Relaxed surfaces of NbB (Cmcm)

Miller indices refer to the conventional cell with roughly a = 3.3 Å, b = 8.8 Å, c = 3.2 Å. A slab's termination, or an adsorbate's site, needn't be the most stable one. Unless it was free, the lattice is the bulk crystal's, which may come from another functional.

A (010) slab (8 B and 8 Nb atoms), relaxed in r2SCAN:
16
Lattice="3.166 0 0 0 3.2994 0 0 0 30.4369" pbc="T T F"
Nb 0.791 0 7.413
B 2.374 1.65 8.172
B 0.791 1.65 9.121
Nb 2.374 0 9.909
Nb 0.791 1.65 11.771
B 2.374 0 12.522
B 0.791 0 13.537
Nb 2.374 1.65 14.294
Nb 0.791 0 16.142
B 2.374 1.65 16.9
B 0.791 1.65 17.915
Nb 2.374 0 18.666
Nb 0.791 1.65 20.528
B 2.374 0 21.316
B 0.791 0 22.265
Nb 2.374 1.65 23.024

A (111) slab (14 B and 14 Nb atoms), relaxed in r2SCAN:
28
Lattice="4.5727 0 0 -1.1903 4.5188 0 0 0 28.8885" pbc="T T F"
B 2.951 4.328 7.51
Nb 1.845 0.465 7.607
Nb -0.426 2.265 8.101
B 1.852 3.013 8.094
B 0.736 3.72 9.602
Nb 3.027 4.451 9.812
Nb 1.927 1.707 10.229
B -0.356 2.443 10.447
B 3.113 3.132 11.817
Nb 0.827 3.877 12.008
Nb -0.261 1.13 12.46
B 2.021 1.862 12.656
B 0.924 2.559 14.024
Nb 3.211 3.292 14.219
Nb 2.116 0.549 14.669
B -0.17 1.282 14.864
B 3.306 1.979 16.233
Nb 1.016 2.711 16.428
Nb 3.31 4.482 16.881
B 2.214 0.709 17.071
B 1.11 1.397 18.441
Nb 3.4 2.134 18.66
Nb 1.11 3.909 19.077
B 0.019 0.121 19.287
B 3.475 0.828 20.794
Nb 1.18 1.576 20.787
Nb 3.482 3.376 21.281
B 1.186 4.032 21.379

A (001) slab (10 B and 10 Nb atoms), relaxed in r2SCAN:
20
Lattice="3.2994 0 0 1.6497 4.372 0 0 0 29.0269" pbc="T T F"
B 1.65 0.414 7.521
Nb 1.65 3.177 7.46
Nb 3.299 1.29 8.924
B 3.299 3.838 9.017
B 1.65 0.515 10.565
Nb 1.65 3.116 10.558
Nb 3.299 1.269 12.132
B 3.299 3.873 12.151
B 1.65 0.512 13.724
Nb 1.65 3.106 13.725
Nb 3.299 1.266 15.302
B 3.299 3.86 15.303
B 1.65 0.499 16.876
Nb 1.65 3.103 16.895
Nb 3.299 1.256 18.469
B 3.299 3.857 18.462
B 1.65 0.534 20.01
Nb 1.65 3.082 20.103
B 3.299 3.958 21.506
Nb 3.299 1.195 21.567

A (131) slab (14 B and 14 Nb atoms), relaxed in r2SCAN:
28
Lattice="4.5727 0 0 1.0017 5.5548 0 0 0 26.2362" pbc="T T F"
Nb 2.913 4.889 7.481
B 0.742 1.332 7.755
B 5.229 5.51 7.914
Nb 3.029 1.959 8.128
Nb 0.755 3.432 9.108
B 4.128 5.538 9.411
B 3.028 4.023 9.631
Nb 0.846 0.56 9.93
Nb 3.121 2.012 10.963
B 1.923 4.1 11.176
B 0.834 2.606 11.442
Nb 4.211 4.698 11.648
Nb 0.932 0.599 12.792
B 4.305 2.701 12.985
B 3.214 1.199 13.251
Nb 2.014 3.301 13.445
Nb 4.31 4.757 14.589
B 2.112 1.294 14.794
B 2.025 5.355 15.06
Nb 4.398 1.888 15.273
Nb 2.1 3.34 16.307
B 5.493 5.432 16.606
B 4.393 3.917 16.825
Nb 2.191 0.468 17.128
Nb 4.49 1.941 18.108
B 3.292 3.945 18.323
B 2.204 2.568 18.481
Nb 1.035 4.566 18.755
